Relaxed surfaces of Hf3TaMn3Fe5 (P3m1)

Miller indices refer to the conventional cell with roughly a = 4.8 Å, c = 8.0 Å. A slab's termination, or an adsorbate's site, needn't be the most stable one. Unless it was free, the lattice is the bulk crystal's, which may come from another functional.

A (11-20) slab with FeHf5MnTa beyond the crystal's formula (Fe21Hf17Mn13Ta5, net moment 58.5 μB), relaxed in r2SCAN:
56
Lattice="8.0299 0 0 0 8.6366 0 0 0 24.9727" pbc="T T F"
Hf 1.442 4.227 7.125
Mn 5.483 1.465 7.398
Hf 2.976 0.086 7.575
Hf 7.959 0.066 7.568
Hf 4.075 5.773 7.57
Fe 3.5 2.906 7.681
Fe 7.47 2.881 7.689
Ta 6.984 5.788 7.8
Fe 1.478 6.469 8.62
Mn 5.531 7.918 8.643
Mn 5.532 3.661 8.706
Fe 1.463 2.091 8.757
Fe 3.473 7.193 9.932
Hf 4.025 1.44 10.024
Ta 7.012 1.422 10.049
Hf 3.015 4.32 9.993
Mn 5.534 5.774 9.996
Fe 7.546 7.204 9.982
Fe 1.476 8.621 9.984
Hf 8.009 4.283 10.056
Fe 1.483 2.116 11.244
Mn 5.54 3.612 11.241
Fe 1.486 6.464 11.247
Mn 5.529 7.918 11.221
Mn 5.538 1.442 12.486
Fe 3.488 2.879 12.486
Fe 7.538 2.863 12.486
Fe 1.489 4.317 12.486
Hf 4.017 5.755 12.486
Ta 7.004 5.753 12.486
Hf 3.012 8.618 12.486
Hf 7.99 8.609 12.486
Fe 1.483 2.116 13.728
Mn 5.54 3.612 13.732
Fe 1.486 6.464 13.726
Mn 5.529 7.918 13.752
Hf 4.025 1.44 14.949
Ta 7.012 1.422 14.924
Hf 8.009 4.283 14.917
Hf 3.015 4.32 14.98
Mn 5.534 5.774 14.977
Fe 3.473 7.193 15.041
Fe 7.546 7.204 14.991
Fe 1.476 8.621 14.989
Fe 1.463 2.091 16.216
Mn 5.532 3.661 16.267
Mn 5.531 7.918 16.33
Fe 1.478 6.469 16.353
Ta 6.984 5.788 17.172
Fe 3.5 2.906 17.292
Fe 7.47 2.881 17.284
Hf 2.976 0.086 17.398
Hf 7.959 0.066 17.405
Hf 4.075 5.773 17.403
Mn 5.483 1.465 17.574
Hf 1.442 4.227 17.847

A (11-20) slab with FeHf3Mn3Ta beyond the crystal's formula (Fe21Hf15Mn15Ta5, net moment 69.8 μB), relaxed in r2SCAN:
56
Lattice="8.0299 0 0 0 8.6366 0 0 0 24.9727" pbc="T T F"
Mn 5.484 1.441 7.403
Mn 1.457 4.427 7.45
Hf 7.943 0.017 7.568
Hf 2.968 0.064 7.581
Fe 7.551 2.831 7.6
Fe 3.443 2.88 7.62
Hf 4.044 5.74 7.566
Ta 7.013 5.715 7.787
Mn 5.521 7.876 8.64
Fe 1.477 2.126 8.736
Mn 5.54 3.645 8.671
Fe 1.479 6.56 8.682
Fe 1.47 0.015 9.985
Hf 4.026 1.435 10.015
Ta 7.007 1.418 10.035
Hf 3.017 4.322 9.993
Mn 5.535 5.76 10.002
Fe 3.479 7.203 9.96
Fe 7.536 7.206 9.991
Hf 8.007 4.274 10.05
Fe 1.481 2.127 11.236
Mn 5.536 3.596 11.234
Fe 1.482 6.47 11.249
Mn 5.531 7.912 11.221
Mn 5.535 1.437 12.486
Fe 3.483 2.876 12.486
Fe 7.539 2.861 12.486
Fe 1.487 4.321 12.486
Hf 4.018 5.755 12.486
Ta 7.005 5.752 12.486
Hf 3.006 8.622 12.486
Hf 7.989 8.615 12.486
Fe 1.481 2.127 13.736
Mn 5.536 3.596 13.739
Fe 1.482 6.47 13.724
Mn 5.531 7.912 13.751
Ta 7.007 1.418 14.938
Hf 8.007 4.274 14.922
Fe 1.47 0.015 14.988
Hf 4.026 1.435 14.958
Hf 3.017 4.322 14.98
Mn 5.535 5.76 14.971
Fe 3.479 7.203 15.012
Fe 7.536 7.206 14.982
Fe 1.477 2.126 16.237
Mn 5.54 3.645 16.302
Fe 1.479 6.56 16.291
Mn 5.521 7.876 16.332
Ta 7.013 5.715 17.186
Hf 7.943 0.017 17.405
Hf 2.968 0.064 17.392
Fe 7.551 2.831 17.372
Fe 3.443 2.88 17.352
Hf 4.044 5.74 17.407
Mn 1.457 4.427 17.523
Mn 5.484 1.441 17.57

A (11-20) slab with Fe8Hf8Mn4 beyond the crystal's formula (Fe23Hf17Mn13Ta3, net moment 69.5 μB), relaxed in r2SCAN:
56
Lattice="8.0299 0 0 0 8.6366 0 0 0 24.9727" pbc="T T F"
Mn 5.508 1.475 7.362
Hf 2.999 0.034 7.573
Hf 7.986 0.057 7.594
Fe 3.395 2.89 7.581
Fe 7.612 2.878 7.593
Fe 1.487 4.363 7.608
Hf 3.949 5.703 7.569
Hf 7.063 5.7 7.572
Mn 5.515 7.9 8.63
Mn 5.515 3.636 8.674
Fe 1.487 6.512 8.672
Fe 1.482 2.111 8.768
Fe 1.477 0 9.989
Hf 4.025 1.438 10.012
Ta 7.008 1.436 10.042
Hf 3.003 4.311 10.021
Hf 7.99 4.304 10.032
Mn 5.519 5.765 9.975
Fe 3.479 7.199 9.959
Fe 7.533 7.2 9.958
Fe 1.471 2.127 11.243
Mn 5.533 3.605 11.23
Fe 1.473 6.473 11.249
Mn 5.534 7.915 11.213
Mn 5.536 1.44 12.486
Fe 3.48 2.875 12.486
Fe 7.533 2.875 12.486
Fe 1.473 4.327 12.486
Hf 4.017 5.765 12.486
Ta 6.999 5.762 12.486
Hf 3.008 8.628 12.486
Hf 7.986 8.618 12.486
Fe 1.471 2.127 13.73
Mn 5.533 3.605 13.742
Fe 1.473 6.473 13.724
Mn 5.534 7.915 13.759
Ta 7.008 1.436 14.931
Hf 7.99 4.304 14.941
Fe 1.477 0 14.983
Hf 4.025 1.438 14.961
Hf 3.003 4.311 14.952
Mn 5.519 5.765 14.998
Fe 3.479 7.199 15.014
Fe 7.533 7.2 15.014
Fe 1.482 2.111 16.205
Mn 5.515 3.636 16.299
Fe 1.487 6.512 16.301
Mn 5.515 7.9 16.343
Hf 2.999 0.034 17.4
Hf 7.986 0.057 17.378
Fe 3.395 2.89 17.392
Fe 7.612 2.878 17.38
Fe 1.487 4.363 17.365
Hf 3.949 5.703 17.404
Hf 7.063 5.7 17.401
Mn 5.508 1.475 17.611

A (11-20) slab with Fe3HfMn3Ta beyond the crystal's formula (Fe23Hf13Mn15Ta5, net moment 63.1 μB), relaxed in r2SCAN:
56
Lattice="8.0299 0 0 0 8.6366 0 0 0 24.9727" pbc="T T F"
Mn 5.52 1.446 7.376
Hf 0.064 0.018 7.576
Fe 3.332 2.906 7.578
Fe 7.6 2.895 7.565
Fe 1.455 4.412 7.607
Hf 3.975 5.79 7.566
Mn 3.05 0.022 7.755
Ta 7.028 5.75 7.786
Mn 5.506 3.65 8.635
Mn 5.55 7.882 8.622
Fe 1.492 6.529 8.676
Fe 1.448 2.112 8.767
Hf 4.018 1.446 10.008
Ta 7.005 1.413 10.019
Hf 3 4.315 10.004
Mn 5.522 5.758 9.988
Fe 3.485 7.177 9.975
Fe 7.539 7.199 9.991
Fe 1.465 8.632 9.989
Hf 7.986 4.273 10.068
Fe 1.467 2.116 11.238
Mn 5.521 3.59 11.229
Mn 5.524 7.916 11.215
Fe 1.481 6.463 11.253
Mn 5.529 1.433 12.486
Fe 3.473 2.865 12.486
Fe 7.523 2.854 12.486
Fe 1.477 4.316 12.486
Hf 4.014 5.751 12.486
Ta 6.991 5.755 12.486
Hf 3.004 8.624 12.486
Hf 7.978 8.615 12.486
Fe 1.467 2.116 13.734
Mn 5.521 3.59 13.744
Fe 1.481 6.463 13.72
Mn 5.524 7.916 13.758
Hf 7.986 4.273 14.905
Hf 4.018 1.446 14.965
Ta 7.005 1.413 14.953
Hf 3 4.315 14.969
Mn 5.522 5.758 14.985
Fe 3.485 7.177 14.997
Fe 7.539 7.199 14.982
Fe 1.465 8.632 14.983
Fe 1.448 2.112 16.205
Mn 5.506 3.65 16.338
Fe 1.492 6.529 16.296
Mn 5.55 7.882 16.351
Mn 3.05 0.022 17.218
Ta 7.028 5.75 17.186
Hf 0.064 0.018 17.397
Fe 3.332 2.906 17.395
Fe 7.6 2.895 17.407
Fe 1.455 4.412 17.365
Hf 3.975 5.79 17.407
Mn 5.52 1.446 17.597

A (11-20) slab with FeHf3MnTa3 beyond the crystal's formula (Fe21Hf15Mn13Ta7, net moment 59.6 μB), relaxed in r2SCAN:
56
Lattice="8.0299 0 0 0 8.6366 0 0 0 24.9727" pbc="T T F"
Ta 1.423 4.321 7.33
Mn 5.478 1.481 7.385
Hf 4.058 5.741 7.549
Hf 7.967 0.035 7.569
Hf 2.977 0.061 7.583
Fe 3.445 2.912 7.633
Fe 7.521 2.862 7.648
Ta 6.987 5.762 7.781
Fe 1.482 6.466 8.63
Mn 5.529 7.914 8.63
Mn 5.539 3.673 8.675
Fe 1.466 2.105 8.767
Fe 3.479 7.191 9.935
Hf 4.025 1.444 10.015
Ta 7.016 1.421 10.037
Hf 3.014 4.323 10.004
Mn 5.533 5.772 9.984
Fe 7.544 7.196 9.977
Fe 1.477 8.621 9.986
Hf 8.009 4.283 10.063
Fe 1.485 2.117 11.246
Mn 5.541 3.607 11.232
Mn 5.532 7.913 11.217
Fe 1.486 6.471 11.25
Mn 5.539 1.44 12.486
Fe 3.491 2.88 12.486
Fe 7.54 2.863 12.486
Fe 1.491 4.319 12.486
Hf 4.021 5.758 12.486
Ta 7.004 5.758 12.486
Hf 3.016 8.621 12.486
Hf 7.989 8.613 12.486
Fe 1.485 2.117 13.726
Mn 5.541 3.607 13.741
Fe 1.486 6.471 13.722
Mn 5.532 7.913 13.756
Ta 7.016 1.421 14.935
Hf 8.009 4.283 14.91
Hf 4.025 1.444 14.958
Hf 3.014 4.323 14.969
Mn 5.533 5.772 14.988
Fe 3.479 7.191 15.038
Fe 7.544 7.196 14.996
Fe 1.477 8.621 14.987
Fe 1.466 2.105 16.206
Mn 5.539 3.673 16.298
Fe 1.482 6.466 16.343
Mn 5.529 7.914 16.343
Ta 6.987 5.762 17.192
Fe 3.445 2.912 17.339
Fe 7.521 2.862 17.325
Hf 7.967 0.035 17.404
Hf 2.977 0.061 17.39
Hf 4.058 5.741 17.424
Mn 5.478 1.481 17.588
Ta 1.423 4.321 17.642

A (11-20) slab with Fe2Hf6Mn10Ta2 beyond the crystal's formula (Fe17Hf15Mn19Ta5, net moment 73.7 μB), relaxed in r2SCAN:
56
Lattice="8.0299 0 0 0 8.6366 0 0 0 24.9727" pbc="T T F"
Mn 7.56 2.857 7.32
Mn 3.424 2.859 7.364
Mn 5.498 1.385 7.486
Mn 1.464 4.473 7.54
Hf 2.967 0.018 7.597
Hf 4.043 5.782 7.579
Hf 7.941 8.618 7.578
Ta 7.02 5.755 7.78
Mn 5.536 3.674 8.649
Fe 1.45 2.1 8.74
Fe 1.485 6.579 8.705
Mn 5.524 7.855 8.668
Fe 1.469 0.017 10.003
Hf 4.018 1.43 10.006
Ta 7.009 1.408 10.022
Hf 3.019 4.326 9.992
Hf 8.006 4.279 10.042
Mn 5.534 5.758 10.028
Fe 3.483 7.203 9.987
Fe 7.534 7.204 10.013
Fe 1.485 2.133 11.232
Mn 5.536 3.583 11.222
Mn 5.534 7.92 11.23
Fe 1.481 6.474 11.256
Mn 5.537 1.439 12.486
Fe 3.487 2.877 12.486
Fe 7.541 2.865 12.486
Fe 1.486 4.322 12.486
Hf 4.021 5.754 12.486
Ta 7.007 5.752 12.486
Hf 3.01 8.628 12.486
Hf 7.99 8.624 12.486
Fe 1.485 2.133 13.74
Fe 1.481 6.474 13.716
Mn 5.534 7.92 13.742
Mn 5.536 3.583 13.751
Hf 8.006 4.279 14.93
Mn 5.534 5.758 14.944
Fe 1.469 0.017 14.97
Hf 4.018 1.43 14.967
Ta 7.009 1.408 14.951
Hf 3.019 4.326 14.981
Fe 3.483 7.203 14.986
Fe 7.534 7.204 14.96
Fe 1.45 2.1 16.233
Mn 5.536 3.674 16.323
Fe 1.485 6.579 16.268
Mn 5.524 7.855 16.305
Ta 7.02 5.755 17.192
Hf 2.967 0.018 17.376
Mn 1.464 4.473 17.433
Hf 4.043 5.782 17.394
Hf 7.941 8.618 17.395
Mn 5.498 1.385 17.487
Mn 3.424 2.859 17.609
Mn 7.56 2.857 17.653

A (11-20) slab with Fe8Hf6Mn6 beyond the crystal's formula (Fe23Hf15Mn15Ta3, net moment 63.8 μB), relaxed in r2SCAN:
56
Lattice="8.0299 0 0 0 8.6366 0 0 0 24.9727" pbc="T T F"
Mn 5.487 1.452 7.377
Hf 2.98 0.024 7.582
Fe 7.609 2.818 7.569
Fe 3.381 2.91 7.579
Fe 1.49 4.416 7.591
Hf 4.017 5.706 7.564
Hf 7.96 8.609 7.592
Mn 7.018 5.724 7.789
Mn 5.517 7.876 8.627
Mn 5.529 3.639 8.669
Fe 1.488 6.522 8.693
Fe 1.471 2.127 8.753
Fe 1.471 0.008 9.988
Hf 4.022 1.443 10.009
Ta 7.012 1.431 10.037
Hf 3.015 4.322 10.015
Hf 8.005 4.294 10.025
Mn 5.513 5.77 10.025
Fe 3.485 7.204 9.968
Fe 7.537 7.212 9.985
Fe 1.472 2.137 11.239
Mn 5.54 3.61 11.236
Mn 5.538 7.926 11.216
Fe 1.473 6.477 11.252
Hf 3.007 0.002 12.486
Mn 5.538 1.444 12.486
Fe 3.486 2.878 12.486
Fe 7.533 2.874 12.486
Fe 1.476 4.329 12.486
Hf 4.02 5.768 12.486
Ta 7 5.76 12.486
Hf 7.988 8.625 12.486
Fe 1.472 2.137 13.733
Mn 5.54 3.61 13.737
Fe 1.473 6.477 13.721
Mn 5.538 7.926 13.757
Ta 7.012 1.431 14.936
Hf 8.005 4.294 14.948
Mn 5.513 5.77 14.948
Fe 1.471 0.008 14.985
Hf 4.022 1.443 14.964
Hf 3.015 4.322 14.958
Fe 3.485 7.204 15.005
Fe 7.537 7.212 14.987
Fe 1.471 2.127 16.22
Mn 5.529 3.639 16.304
Fe 1.488 6.522 16.279
Mn 5.517 7.876 16.346
Mn 7.018 5.724 17.184
Hf 2.98 0.024 17.391
Fe 7.609 2.818 17.404
Fe 3.381 2.91 17.394
Fe 1.49 4.416 17.382
Hf 4.017 5.706 17.409
Hf 7.96 8.609 17.381
Mn 5.487 1.452 17.596

A (11-20) slab with Fe5HfMnTa beyond the crystal's formula (Fe25Hf13Mn13Ta5, net moment 67.2 μB), relaxed in r2SCAN:
56
Lattice="8.0299 0 0 0 8.6366 0 0 0 24.9727" pbc="T T F"
Mn 5.491 1.42 7.352
Fe 3.319 2.923 7.56
Fe 7.601 2.854 7.595
Fe 1.425 4.431 7.595
Hf 3.92 5.921 7.581
Hf 0.143 8.632 7.578
Ta 7.017 5.754 7.781
Fe 3.048 0.092 7.866
Mn 5.494 3.657 8.612
Mn 5.581 7.891 8.638
Fe 1.483 6.523 8.711
Fe 1.468 2.105 8.765
Hf 4.016 1.414 9.984
Ta 7.018 1.403 10.004
Hf 3.002 4.308 9.985
Mn 5.519 5.754 9.987
Fe 3.488 7.172 9.999
Fe 7.535 7.187 10.002
Fe 1.463 8.623 10.006
Hf 7.987 4.267 10.061
Fe 1.475 2.113 11.236
Mn 5.523 3.574 11.22
Mn 5.53 7.909 11.221
Fe 1.476 6.45 11.262
Mn 5.532 1.423 12.486
Fe 7.527 2.847 12.486
Fe 3.477 2.856 12.486
Fe 1.481 4.303 12.486
Hf 4.016 5.74 12.486
Ta 6.997 5.746 12.486
Hf 3.003 8.617 12.486
Hf 7.978 8.616 12.486
Fe 1.475 2.113 13.737
Fe 1.476 6.45 13.711
Mn 5.523 3.574 13.753
Mn 5.53 7.909 13.752
Hf 7.987 4.267 14.912
Hf 4.016 1.414 14.989
Ta 7.018 1.403 14.969
Hf 3.002 4.308 14.987
Mn 5.519 5.754 14.985
Fe 3.488 7.172 14.974
Fe 7.535 7.187 14.971
Fe 1.463 8.623 14.967
Fe 1.468 2.105 16.208
Fe 1.483 6.523 16.262
Mn 5.581 7.891 16.334
Mn 5.494 3.657 16.361
Fe 3.048 0.092 17.107
Ta 7.017 5.754 17.192
Fe 3.319 2.923 17.413
Fe 7.601 2.854 17.378
Fe 1.425 4.431 17.377
Hf 3.92 5.921 17.392
Hf 0.143 8.632 17.395
Mn 5.491 1.42 17.62
